Relaxed structures: Mo0.25W0.75Te2 on phosphorene

In the stack, the two sheets are strained by up to about 3% to share a cell.

The stack (Mo7P80Te56W21), relaxed in r2SCAN+rVV10:
164
Lattice="18.5394 0 0 -9.2697 16.3192 0 0 0 23.3474" pbc="T T F"
P 4.209 0.001 6.998
P 8.845 -0.001 7.02
P 13.479 0.001 6.998
P 18.115 -0.001 7.02
P 2.74 1.632 7.007
P 7.377 1.63 7.015
P 12.01 1.632 7.007
P 16.647 1.63 7.015
P -0.425 3.264 7.013
P 4.209 3.264 7.012
P 8.844 3.264 7.013
P 13.479 3.264 7.012
P -1.894 4.897 7.01
P 2.745 4.899 7.013
P 7.375 4.897 7.01
P 12.014 4.898 7.013
P -0.426 6.529 6.997
P 4.214 6.529 7.007
P 8.843 6.529 6.997
P 13.483 6.529 7.007
P -1.896 8.16 7.005
P 2.748 8.161 6.989
P 7.374 8.16 7.005
P 12.018 8.161 6.989
P -5.055 9.792 6.987
P -0.428 9.793 6.99
P 4.215 9.793 6.987
P 8.841 9.793 6.989
P -1.896 11.424 7.004
P 2.746 11.424 6.969
P 7.374 11.424 7.004
P 12.016 11.424 6.968
P -5.057 13.056 6.98
P -0.428 13.055 7.006
P 4.213 13.056 6.98
P 8.842 13.055 7.006
P -6.528 14.687 6.978
P -1.893 14.687 7.012
P 2.742 14.687 6.978
P 7.376 14.687 7.012
P 11.176 11.426 9.049
P 1.9 1.633 9.093
P 6.525 1.624 9.096
P 11.169 1.633 9.093
P 15.795 1.624 9.096
P 0.418 3.267 9.096
P 5.057 3.262 9.096
P 9.688 3.267 9.095
P 14.327 3.262 9.096
P -2.738 4.898 9.095
P 1.891 4.903 9.095
P 6.531 4.898 9.095
P 11.161 4.903 9.094
P 0.419 6.54 9.076
P 5.056 6.531 9.093
P 9.689 6.54 9.076
P 14.325 6.531 9.094
P -2.738 8.166 9.092
P 1.893 8.168 9.068
P 6.531 8.166 9.093
P 11.163 8.169 9.067
P -4.224 9.789 9.076
P 0.425 9.803 9.064
P 5.045 9.789 9.077
P 9.696 9.803 9.063
P -2.745 11.42 9.087
P 1.905 11.425 9.05
P 6.525 11.421 9.087
P -4.224 13.045 9.07
P 5.045 13.045 9.07
P 0.435 13.058 9.08
P 9.705 13.058 9.08
P -7.356 14.685 9.064
P -2.746 14.676 9.092
P 1.913 14.685 9.064
P 6.524 14.676 9.093
P -8.839 16.314 9.102
P -4.218 16.31 9.085
P 0.431 16.314 9.102
P 5.051 16.31 9.085
Te 4.278 0.953 12.745
Te 13.547 0.954 12.74
Te 6.93 3.276 12.74
Te 16.2 3.275 12.744
Te 3.621 4.444 12.735
Te 12.888 4.441 12.736
Te 0.309 5.603 12.748
Te -2.997 6.771 12.748
Te 6.271 6.77 12.749
Te 2.961 7.936 12.746
Te 12.229 7.938 12.741
Te -0.356 9.097 12.744
Te 8.917 9.099 12.743
Te -1.022 12.603 12.737
Te 8.249 12.601 12.743
Te -4.322 13.777 12.75
Te 4.945 13.775 12.748
Te -1.682 16.099 12.734
Te 7.592 16.102 12.735
Te 0.967 2.108 12.752
Te 10.24 2.109 12.751
Te 9.581 5.601 12.752
Te -3.659 10.273 12.76
Te 5.609 10.275 12.754
Te 2.295 11.437 12.751
Te 11.562 11.435 12.751
Te -7.646 14.938 12.755
Te 1.625 14.935 12.76
W 6.279 1.338 14.545
W 15.54 1.333 14.545
W 2.961 2.513 14.548
Mo 12.233 2.506 14.548
W -0.345 3.668 14.55
W 8.92 3.662 14.55
Mo 5.609 4.831 14.546
W 14.876 4.835 14.546
W 2.303 5.993 14.547
W 11.579 5.999 14.547
Mo -1.008 7.163 14.549
W 8.261 7.168 14.55
W -4.322 8.323 14.549
W 4.955 8.332 14.549
W 1.635 9.497 14.547
Mo 10.908 9.492 14.547
W 7.601 10.658 14.55
W -4.985 11.838 14.55
Mo 4.288 11.833 14.549
W 10.244 12.994 14.55
Mo -2.332 14.163 14.548
W 6.934 14.168 14.547
W -5.646 15.328 14.549
W 3.632 15.334 14.548
Mo 0.307 0.173 14.551
W 9.57 0.177 14.551
W -1.659 10.667 14.55
W 0.965 12.986 14.55
Te 4.281 0.95 16.346
Te 6.926 3.276 16.35
Te 16.196 3.275 16.346
Te 9.581 5.606 16.348
Te 6.267 6.769 16.349
Te 2.957 7.937 16.347
Te -3.663 10.271 16.345
Te 2.295 11.435 16.35
Te 11.562 11.433 16.35
Te 8.251 12.602 16.349
Te 1.63 14.934 16.345
Te 13.549 0.95 16.351
Te 0.969 2.11 16.352
Te 10.242 2.111 16.352
Te 3.622 4.443 16.353
Te 12.888 4.44 16.352
Te 0.309 5.607 16.352
Te -3 6.771 16.351
Te 12.225 7.939 16.351
Te -0.353 9.1 16.353
Te 8.92 9.103 16.354
Te 5.605 10.273 16.351
Te -1.02 12.604 16.356
Te -4.324 13.772 16.351
Te 4.943 13.77 16.351
Te -7.64 14.936 16.35
Te -1.684 16.099 16.354
Te 7.59 16.101 16.353
